Relaxed structures from a DFT study of gaseous BFI; name: fluoroiodoboron

They can include metastable forms and fragments. An ion may have rearranged or come apart. Learned potentials proposed many of the starting structures.

The neutral form of BFI (1 B, 1 F and 1 I atoms, doublet), relaxed in ωB97X-D3(BJ):
3
pbc="F F F"
B 0.027 0.509 0.312
F -1.194 0.239 0.667
I 1.167 -0.747 -0.979

The cation of BFI (1 B, 1 F and 1 I atoms, charge +1, singlet), relaxed in ωB97X-D3(BJ):
3
pbc="F F F"
B -0.203 0.051 0.119
F -1.247 0.308 0.735
I 1.45 -0.358 -0.854

The anion of BFI (1 B, 1 F and 1 I atoms, charge -1, singlet), relaxed in ωB97X-D3(BJ):
3
pbc="F F F"
B -0.412 0.73 0.583
F -1.268 -0.238 0.448
I 1.68 -0.492 -1.031
